Relaxed point defects in CsPbI3 (Pnma)

Each is one defect in a periodic cell, named by the atoms that it adds and removes. Nearby atoms may have rearranged, and its site needn't be the most stable one. Unless it was free, the lattice is the bulk crystal's, which may come from another functional.

One interstitial H atom (Cs12HI36Pb12, charge +1), loosely relaxed in r2SCAN+rVV10:
61
Lattice="-9.0542 0 -8.2767 0 -12.4673 -8.2767 -9.0542 -12.4673 8.2767" pbc="T T T"
I -8.97 -9.306 -12.851
Pb -9.052 -12.486 -12.393
I -9.14 -15.606 -11.823
I -6.275 -12.094 -10.886
I -10.738 -12.058 -9.746
I -13.581 -15.646 -9.059
Cs -8.318 -9.3 -8.61
Pb -13.579 -18.641 -8.323
Pb -13.56 -12.503 -8.322
Pb -4.535 -12.435 -8.234
Pb -4.525 -6.177 -8.232
Cs -9.818 -15.664 -8.013
Cs -9.854 -3.063 -7.897
I -4.613 -9.292 -7.596
I -13.252 -21.84 -7.285
I -7.339 -18.361 -6.789
I -16.376 -18.252 -6.798
I -7.37 -12.96 -6.84
I -7.32 -5.703 -6.774
I -7.274 -0.453 -6.769
I -11.827 -12.993 -5.662
I -11.91 -18.117 -5.632
I -2.798 -12.849 -5.611
I -11.868 -5.848 -5.617
I -2.809 -5.663 -5.619
I -8.958 -9.4 -4.785
Cs -5.286 -15.613 -4.595
Cs -14.46 -15.496 -4.559
Cs -5.375 -3.124 -4.324
Pb -9.102 -18.708 -4.158
Pb -9.023 -12.51 -4.181
Pb -9.054 -6.252 -4.153
Cs -12.724 -9.405 -3.991
Cs -3.684 -9.329 -3.79
I -8.941 -15.687 -3.507
Cs -12.994 -21.739 -3.44
I -6.158 -12.099 -2.759
I -6.2 -6.649 -2.709
I -6.362 -19.497 -2.6
I -15.368 -18.967 -2.593
I -15.431 -11.754 -2.629
I -10.81 -24.384 -1.53
I -10.768 -19.201 -1.47
I -10.782 -11.979 -1.528
I -10.788 -6.792 -1.492
I -1.711 -6.579 -1.481
I -13.494 -15.548 -0.843
Cs -8.095 -9.39 -0.67
I -4.523 -3.097 -0.532
Cs -8.314 -21.834 -0.061
Pb -13.576 -12.574 -0.081
Pb -4.525 -6.227 -0.016
Cs -9.805 -15.58 0.265
I -4.45 -9.389 0.489
I -7.34 -12.856 1.448
H -11.467 -9.369 1.862
I -11.899 -13.107 2.594
I -9.804 -9.365 2.799
Pb -9.073 -18.625 4.142
Pb -9.141 -12.474 4.076
I -9.036 -15.47 4.846

One interstitial H atom (Cs12HI36Pb12, charge -1), loosely relaxed in r2SCAN+rVV10:
61
Lattice="-9.0542 0 -8.2767 0 -12.4673 -8.2767 -9.0542 -12.4673 8.2767" pbc="T T T"
I -9.155 -9.371 -13.131
Pb -9.01 -12.508 -12.569
I -8.995 -15.632 -11.756
I -6.262 -12.003 -10.98
I -10.775 -12.099 -9.763
I -13.516 -15.694 -8.924
Cs -8.249 -9.447 -8.604
Pb -13.53 -12.591 -8.287
Pb -4.527 -12.534 -8.299
Pb -13.62 -18.868 -8.107
Cs -9.846 -15.674 -7.975
Cs -9.839 -3.168 -7.966
I -4.517 -9.431 -7.67
I -7.409 -0.451 -6.861
I -7.274 -18.253 -6.754
I -16.396 -18.021 -6.775
I -7.292 -13.087 -6.832
I -7.397 -5.857 -6.778
I -14.262 -21.627 -6.738
I -11.862 -5.758 -5.668
I -11.838 -18.137 -5.554
I -11.859 -13.01 -5.566
I -2.849 -13.036 -5.628
I -2.913 -5.813 -5.563
I -9.072 -9.416 -4.796
Cs -5.323 -2.961 -4.69
Cs -5.306 -15.667 -4.378
Cs -14.411 -15.565 -4.278
Pb -9 -12.544 -4.153
Cs -12.841 -9.302 -4.159
Pb -9.028 -18.727 -4.089
Pb -9.095 -6.274 -4.1
Cs -3.739 -9.424 -3.838
Cs -12.642 -21.853 -3.42
I -8.948 -15.648 -3.377
I -15.337 -19.233 -2.685
I -6.181 -12.091 -2.699
I -15.303 -11.926 -2.731
I -6.26 -6.766 -2.699
I -6.268 -19.311 -2.548
I -10.749 -24.611 -1.459
I -10.834 -6.827 -1.459
I -1.691 -6.784 -1.493
I -10.758 -19.095 -1.419
I -10.393 -12.28 -1.395
H -12.809 -9.917 -1.341
I -4.448 -3.179 -0.875
I -13.692 -15.557 -0.484
Cs -8.376 -21.879 -0.371
Pb -13.302 -11.505 -0.382
Cs -8.212 -9.381 -0.35
Pb -4.518 -6.233 -0.086
Pb -13.648 -18.579 -0.019
I -4.515 -9.4 0.433
Cs -10.011 -15.602 0.453
I -7.286 -13.049 1.511
I -11.8 -12.763 2.621
I -9.115 -9.359 3.44
Pb -9.075 -18.725 4.093
Pb -9.121 -12.504 4.069
I -9.122 -15.623 4.792

One interstitial H atom (Cs12HI36Pb12, atomic moments summing to 0.6 μB), relaxed in r2SCAN+rVV10:
61
Lattice="-9.0542 0 -8.2767 0 -12.4673 -8.2767 -9.0542 -12.4673 8.2767" pbc="T T T"
I -9.04 -9.365 -13.166
Pb -9.036 -12.475 -12.447
I -9.035 -15.595 -11.79
I -6.237 -12.035 -10.955
I -10.763 -11.929 -9.798
I -13.458 -15.438 -9.196
Cs -8.206 -9.366 -8.615
Pb -13.573 -18.448 -8.327
Pb -4.505 -12.537 -8.296
Pb -4.521 -6.356 -8.317
Cs -9.819 -15.549 -8.03
Cs -9.851 -3.173 -7.959
I -4.51 -9.47 -7.617
I -13.631 -21.399 -7.244
I -7.343 -18.233 -6.833
I -16.388 -18.099 -6.832
I -7.324 -12.943 -6.806
I -7.314 -5.794 -6.811
I -7.306 -0.54 -6.826
I -2.81 -5.773 -5.654
I -11.809 -18.024 -5.64
I -11.847 -12.989 -5.647
I -2.793 -12.985 -5.628
I -11.855 -5.767 -5.647
I -9.085 -9.368 -4.85
Cs -5.352 -15.6 -4.605
Cs -14.451 -15.546 -4.494
Cs -5.334 -3.157 -4.473
Pb -9.043 -18.677 -4.152
Pb -9.056 -6.26 -4.159
Pb -9.054 -12.475 -4.132
Cs -3.674 -9.352 -3.873
Cs -12.748 -9.363 -3.815
Cs -12.68 -21.885 -3.621
I -8.942 -15.575 -3.405
I -15.294 -19.281 -2.72
I -6.221 -19.203 -2.661
I -15.303 -11.984 -2.701
I -6.249 -11.888 -2.679
I -6.24 -6.775 -2.687
I -10.713 -24.531 -1.469
I -10.721 -19.221 -1.477
I -10.798 -11.948 -1.49
I -1.714 -6.76 -1.518
I -10.794 -6.725 -1.502
I -13.561 -15.849 -0.823
I -4.503 -3.169 -0.708
Cs -8.158 -21.853 -0.354
Cs -8.262 -9.337 -0.322
Pb -13.593 -12.715 -0.106
Pb -4.517 -12.407 -0.03
Pb -4.524 -6.267 -0.033
Cs -9.938 -15.571 0.317
H -13.719 -10.743 0.297
I -4.587 -9.339 0.739
I -7.337 -12.972 1.426
I -11.903 -12.932 2.622
I -9.072 -9.348 3.454
Pb -9.047 -18.716 4.098
Pb -9.072 -12.487 4.082
I -9.079 -15.601 4.802
